Relaxed surfaces of Mn2Sb (P4/nmm)

Miller indices refer to the conventional cell with roughly a = 4.1 Å, c = 6.6 Å. A slab's termination, or an adsorbate's site, needn't be the most stable one. Unless it was free, the lattice is the bulk crystal's, which may come from another functional.

A (001) slab with C added as an adsorbate (1 C, 16 Mn and 8 Sb atoms, net moment 8.9 μB), relaxed in RPBE with the first 16 atoms held:
25
Lattice="3.9995 3.9995 0 -3.9995 3.9995 0 0 0 24.6889" pbc="T T F"
Sb 0 2 5.741
Sb 0 5.999 5.741
Mn -2 3.999 6.044
Mn 2 3.999 6.044
Mn 0 0 7.784
Mn -2 2 7.784
Mn 2 2 7.784
Mn 0 3.999 7.784
Mn 0 2 9.643
Mn 0 5.999 9.643
Sb -2 3.999 9.716
Sb 2 3.999 9.716
Sb 0 2 12.473
Mn -2 3.999 12.546
Mn 2 3.999 12.546
Sb 0 5.999 12.473
Mn 0 0 14.326
Mn -2 2 14.397
Mn 2 2 14.397
Mn 0 3.999 14.371
Mn 0 1.902 16.042
Mn 0 6.097 16.042
C 0 0 16.291
Sb -1.701 3.999 16.645
Sb 1.701 3.999 16.645

A (001) slab (16 Mn and 8 Sb atoms, net moment 8.5 μB), relaxed in RPBE with the first 16 atoms held:
24
Lattice="3.9995 3.9995 0 -3.9995 3.9995 0 0 0 24.6889" pbc="T T F"
Sb 0 2 5.741
Sb 0 5.999 5.741
Mn -2 3.999 6.044
Mn 2 3.999 6.044
Mn 0 0 7.784
Mn -2 2 7.784
Mn 2 2 7.784
Mn 0 3.999 7.784
Mn 0 2 9.643
Mn 0 5.999 9.643
Sb -2 3.999 9.716
Sb 2 3.999 9.716
Sb 0 2 12.473
Mn -2 3.999 12.546
Mn 2 3.999 12.546
Sb 0 5.999 12.473
Mn 0 0 14.409
Mn -2 2 14.409
Mn 2 2 14.409
Mn 0 3.999 14.409
Mn 0 1.998 16.146
Mn 0 6.001 16.146
Sb -1.999 3.999 16.456
Sb 1.999 3.999 16.456
